Relaxed surfaces of Na3BeF5 (I4/mcm)

Miller indices refer to the conventional cell with roughly a = 6.3 Å, c = 10.0 Å. A slab's termination, or an adsorbate's site, needn't be the most stable one. Unless it was free, the lattice is the bulk crystal's, which may come from another functional.

A (101) slab (8 Be, 40 F and 24 Na atoms), relaxed in r2SCAN with the first 30 atoms held:
72
Lattice="6.2895 0 0 0 11.7975 0 0 0 25.4623" pbc="T T F"
Na 2.017 3.621 11.025
Na 5.162 9.52 11.025
F 0.861 1.689 11.174
F 4.005 7.588 11.174
Be 0 0.435 11.401
Na 3.145 0.435 11.401
Na 0 6.333 11.401
Be 3.145 6.333 11.401
F 4.005 5.079 11.628
F 0.861 10.977 11.628
Na 5.162 3.147 11.777
Na 2.017 9.046 11.777
F 5.429 0.772 12.631
F 2.284 6.67 12.631
F 3.145 2.546 12.731
F 0 8.444 12.731
F 0.861 4.32 12.832
F 4.005 10.219 12.832
Na 1.128 1.945 13.685
Na 4.272 7.843 13.685
F 2.284 0.013 13.835
F 5.429 5.912 13.835
Be 0 4.657 14.061
Na 3.145 4.657 14.061
Na 0 10.556 14.061
Be 3.145 10.556 14.061
F 5.429 3.402 14.288
F 2.284 9.301 14.288
Na 4.272 1.47 14.438
Na 1.128 7.369 14.438
F 0.03 0.218 7.628
F 4.512 2.872 7.82
F 1.269 7.583 7.832
Na 4.476 11.205 8.274
Na 1.029 5.347 8.4
F 5.43 9.122 8.383
F 2.815 0.91 8.502
F 2.143 3.4 8.467
Na 0.207 2.111 8.573
Be 3.319 2.349 8.628
F 5.383 6.642 8.736
Be 0.039 7.916 8.701
Na 3.3 8.005 8.91
Na 1.276 10.866 8.855
Na 4.337 4.692 9.23
F 3.075 10.026 9.857
F 3.777 2.55 10.12
F 0.019 4.298 10.097
F 2.402 6.002 10.073
F 0.61 8.193 10.123
F 5.334 0.065 10.262
F 4.1 10.926 15.201
F 2.534 2.798 15.339
F 5.657 8.44 15.342
F 0.742 4.988 15.389
F 3.126 6.692 15.365
F 0.069 0.964 15.605
Na 5.098 6.298 16.232
Na 1.869 0.125 16.607
Na 6.134 2.985 16.552
F 4.051 4.348 16.726
Be 3.106 3.074 16.761
Be 6.115 8.642 16.834
Na 2.938 8.879 16.889
F 1.002 7.59 16.995
F 0.33 10.08 16.961
F 4.004 1.868 17.08
Na 2.116 5.644 17.062
Na 4.958 11.583 17.188
F 1.875 3.407 17.631
F 4.922 8.118 17.642
F 3.114 10.772 17.834

A (101) slab (4 Be, 20 F and 12 Na atoms), relaxed in r2SCAN with the first 15 atoms held:
36
Lattice="6.2895 0 0 -3.1447 5.8988 0 0 0 25.3617" pbc="T T F"
Na 2.017 3.621 11.025
F 0.861 1.689 11.174
Be 0 0.435 11.401
Na 3.145 0.435 11.401
F -2.284 5.079 11.628
Na -1.128 3.147 11.777
F 5.429 0.772 12.631
F 3.145 2.546 12.731
F 0.861 4.32 12.832
Na 1.128 1.945 13.685
F 2.284 0.013 13.835
Be 0 4.657 14.061
Na 3.145 4.657 14.061
F -0.861 3.402 14.288
Na 4.272 1.47 14.438
F 0.124 0.139 7.68
F 4.545 2.73 7.96
Na 1.439 5.285 8.317
Na 0.259 2.037 8.545
F 2.897 0.792 8.556
Na -1.572 4.85 8.585
F 2.136 3.209 8.665
Be 3.355 2.242 8.776
F -0.039 4.278 10.193
F 5.304 0.071 10.336
F 3.771 2.352 10.292
F 0.747 4.986 15.447
F 2.432 2.56 15.571
F -0.047 0.912 15.785
Na 2.004 0.276 16.168
Na -0.006 3.029 16.451
F 4.129 4.037 16.848
Be 3.044 2.902 16.971
Na 1.964 5.633 17.227
F 3.649 1.528 17.422
F 1.85 3.45 17.799

A (112) slab (8 Be, 40 F and 24 Na atoms), relaxed in r2SCAN with the first 30 atoms held:
72
Lattice="6.6847 0 0 0 8.8947 0 0 0 28.101" pbc="T T F"
F 0.448 5.454 11.765
F 0.448 7.888 11.765
Na 4.911 6.671 11.921
F 2.663 6.671 12.107
F 4.493 0 12.39
Be 1.151 2.224 12.39
F 4.493 4.447 12.39
Be 1.151 6.671 12.39
F 6.323 2.224 12.673
Na 4.074 2.224 12.86
F 1.853 1.006 13.016
F 1.853 3.441 13.016
F 1.043 6.671 13.925
Na 6.356 0 14.051
Na 6.356 4.447 14.051
Na 3.013 5.076 14.051
Na 3.013 8.266 14.051
F 4.984 6.671 14.176
F 4.174 1.006 15.085
F 4.174 3.441 15.085
Na 1.953 2.224 15.241
F 6.388 2.224 15.428
F 1.534 0 15.711
Be 4.876 2.224 15.711
F 1.534 4.447 15.711
Be 4.876 6.671 15.711
F 3.364 6.671 15.994
Na 1.116 6.671 16.18
F 5.579 5.454 16.336
F 5.579 7.888 16.336
F 4.493 6.706 7.552
Na 2.729 5.031 7.815
Na 5.446 8.753 7.841
F 3.162 2.966 8.05
F 5.586 2.126 8.342
Na 1.13 2.193 8.619
F 3.608 0.655 8.764
Be 4.127 2.097 8.861
F 0.615 0.017 9.03
F 1.002 4.519 9.119
Be 4.176 6.604 9.054
F 2.68 6.863 9.277
F 4.415 5.159 9.548
Na 0.524 6.691 9.571
F 5.102 7.519 9.858
F 4.197 2.415 10.405
Na 5.947 3.895 10.595
Na 2.507 8.829 10.598
Na 5.89 0.608 10.763
F 1.29 2.209 10.855
Na 2.675 4.347 10.864
Na 3.352 0.1 17.237
F 4.737 2.238 17.246
Na 0.137 3.84 17.338
Na 0.08 0.552 17.506
Na 3.52 4.513 17.503
F 1.83 2.032 17.696
F 0.925 5.823 18.243
Na 5.503 6.651 18.53
F 1.612 8.183 18.553
F 3.347 6.479 18.824
Be 1.851 6.738 19.047
F 5.025 8.823 18.982
F 5.412 4.43 19.071
Be 1.9 2.35 19.24
F 2.419 3.793 19.337
Na 4.897 2.254 19.482
F 0.441 2.321 19.759
F 2.865 1.482 20.051
Na 0.581 4.589 20.26
Na 3.298 8.311 20.286
F 1.534 6.636 20.549

A (111) slab (12 Be, 60 F and 36 Na atoms), relaxed in r2SCAN with the first 40 atoms held:
108
Lattice="8.8947 0 0 -4.4473 10.9272 0 0 0 27.007" pbc="T T F"
Na 0 5.028 11.472
Na 4.447 5.028 11.472
Be -2.224 10.491 11.472
Be 2.224 10.491 11.472
F 1.006 0.423 11.855
F 3.441 0.423 11.855
Na 2.224 7.563 11.913
F 6.671 3.759 12.009
F -2.224 9.137 12.201
Na -0.629 1.843 12.488
Na 5.076 1.843 12.488
F 0 7.307 12.488
F 4.447 7.307 12.488
F 2.224 5.477 12.774
F 2.224 10.855 12.967
F 1.006 3.264 13.121
F 3.441 3.264 13.121
Na -2.224 7.051 13.062
Be 2.224 4.123 13.503
Be 6.671 4.123 13.503
Na 0 9.586 13.503
Na 4.447 9.586 13.503
Na 2.224 1.194 13.944
F -1.006 4.982 13.886
F 5.454 4.982 13.886
F 2.224 8.317 14.04
F 6.671 2.768 14.232
F 0 0.938 14.519
F 4.447 0.938 14.519
Na 0.629 6.402 14.519
Na 3.818 6.402 14.519
F -2.224 10.036 14.806
F 2.224 4.487 14.998
Na 6.671 0.682 15.094
F -1.006 7.822 15.152
F 5.454 7.822 15.152
Na 0 3.218 15.535
Na 4.447 3.218 15.535
Be -2.224 8.681 15.535
Be 2.224 8.681 15.535
F 2.109 10.777 7.256
Be 6.659 1.234 7.639
F 7.937 1.913 7.937
F 1.799 5.478 7.93
Na -0.088 6.737 7.879
F 5.432 1.988 7.98
Na -2.282 9.221 7.956
F -2.308 7.021 8.215
F -0.04 8.878 8.371
Na 0.624 3.488 8.522
Na 3.81 3.49 8.597
Na 2.378 9.054 8.645
F 4.547 9.542 8.566
F 2.22 1.904 8.825
F -1.125 4.928 8.911
F 5.306 4.979 9.243
Be -2.346 5.856 9.225
Be 2.131 5.928 9.386
Na 0.299 0.626 9.502
Na 4.218 0.568 9.555
F 3.173 7.031 9.575
Na 6.668 3.041 9.87
F 0.832 6.541 9.978
F -2.112 10.152 9.977
F 2.48 4.63 10.147
Na 4.942 8.179 10.383
F 4.486 2.645 10.537
F 0.029 2.839 10.537
Na -0.591 8.22 10.534
F 6.787 0.856 10.623
F -2.205 6.511 10.65
Na 2.252 2.544 11.029
F 0.966 9.709 11.059
F 3.408 9.553 11.216
F 1.039 9.62 15.79
F 3.482 9.464 15.948
Na -2.252 5.702 15.978
F 2.205 1.735 16.356
F 2.108 7.39 16.384
Na 0.591 0.026 16.473
F -0.029 5.406 16.47
F 4.409 5.6 16.47
Na 3.953 0.066 16.624
F 6.415 3.615 16.86
F 8.063 1.705 17.028
F -2.335 9.021 17.03
Na 2.227 5.204 17.137
F 5.721 1.215 17.432
Na -0.299 7.619 17.505
Na 4.677 7.678 17.452
Be 6.764 2.318 17.621
Be 2.346 2.39 17.782
F 3.589 3.267 17.764
F 1.125 3.317 18.096
F -2.22 6.342 18.182
Na 5.084 4.756 18.41
F -0.1 9.631 18.441
Na 2.069 10.118 18.362
Na -0.624 4.758 18.485
F 4.487 10.294 18.636
F 2.308 1.225 18.792
F 3.463 6.257 19.027
Na 0.088 1.508 19.128
F 7.096 2.767 19.077
F 0.958 6.332 19.07
Na -2.165 9.952 19.051
Be 2.236 7.011 19.368
F 2.338 8.396 19.751

A (310) slab (12 Be, 60 F and 36 Na atoms), relaxed in r2SCAN with the first 38 atoms held:
108
Lattice="9.9812 0 0 -4.9906 9.9445 0 0 0 26.7534" pbc="T T F"
Be 2.495 0.994 11.388
Be 7.486 0.994 11.388
F 3.436 2.083 11.932
F 6.545 2.083 11.932
Na 0 5.685 11.95
Na 0 2.421 12.101
F 3.436 5.517 12.288
F 6.545 5.517 12.288
Na -2.495 7.956 12.382
F 0 7.956 12.382
Na 2.495 7.956 12.382
F 4.991 7.956 12.382
F 1.555 0.45 12.477
F 8.427 0.45 12.477
Na 4.991 3.546 12.664
Na 4.991 0.281 12.814
F -1.555 3.884 12.832
F 1.555 3.884 12.832
Be -2.495 4.972 13.377
Be 2.495 4.972 13.377
F -1.555 6.061 13.921
F 1.555 6.061 13.921
Na 4.991 9.663 13.939
Na 4.991 6.399 14.09
F -1.555 9.494 14.277
F 1.555 9.494 14.277
F 0 1.989 14.371
Na 2.495 1.989 14.371
F 4.991 1.989 14.371
Na 7.486 1.989 14.371
F 3.436 4.428 14.465
F 6.545 4.428 14.465
Na 0 7.524 14.652
Na 0 4.259 14.803
F -3.436 7.861 14.821
F 3.436 7.861 14.821
Be -2.495 8.95 15.366
Be 2.495 8.95 15.366
F 5.548 4.128 7.208
Na 3.282 4.176 7.366
F 1.172 3.894 7.822
F 2.784 7.404 7.757
Na 4.997 7.852 7.922
F 6.747 6.219 8.079
Be 6.513 4.656 8.237
F 9.729 0.005 8.339
F 7.882 3.938 8.276
F -1.576 8.061 8.433
F 5.492 0.174 8.469
Na 3.249 0.328 8.556
F 3.485 2.439 8.626
Na -0.212 5.318 8.601
Na -0.049 2.241 8.663
Na 2.572 9.582 8.65
Na 5.578 2.289 8.755
F 3.402 5.475 9.245
Be 2.652 6.811 9.175
Be -2.483 7.134 9.191
F 5.91 4.406 9.67
F 1.221 6.677 9.722
F -3.659 7.832 9.871
Na 2.222 3.653 9.978
F 3.44 7.836 10.069
Na 0.027 8.529 10.074
F 8.314 1.591 10.231
F -1.677 6.281 10.183
F 1.477 1.492 10.316
F 0.015 3.98 10.462
Na 7.8 3.915 10.629
Na 5.02 9.485 10.663
Na 4.965 6.264 10.827
F 1.663 9.737 10.946
F -1.656 9.761 10.858
F 8.319 0.208 15.808
F 1.656 0.184 15.896
Na 5.016 3.681 15.927
Na 4.961 0.459 16.091
Na 2.182 6.03 16.125
F -0.015 5.965 16.291
F -1.477 8.452 16.437
F 1.667 8.353 16.523
F 1.677 3.664 16.57
Na -0.027 1.415 16.68
F 6.541 2.108 16.684
Na -2.222 6.291 16.775
F 3.659 2.112 16.882
F -1.221 3.268 17.032
F 4.072 5.539 17.084
F 6.579 4.469 17.508
Be 2.483 2.81 17.563
Be 7.329 3.134 17.579
Na 4.403 7.656 17.998
Na 7.409 0.362 18.103
F -3.485 7.506 18.127
Na 0.049 7.704 18.091
Na 0.212 4.626 18.152
Na -3.249 9.617 18.198
F 1.576 1.884 18.32
F 4.489 9.771 18.285
F 0.252 9.94 18.415
Be 3.468 5.288 18.516
F 2.099 6.006 18.477
F 3.234 3.726 18.674
Na 4.985 2.092 18.832
F -1.172 6.05 18.931
F 7.197 2.541 18.997
Na 6.699 5.769 19.387
F 4.433 5.816 19.545
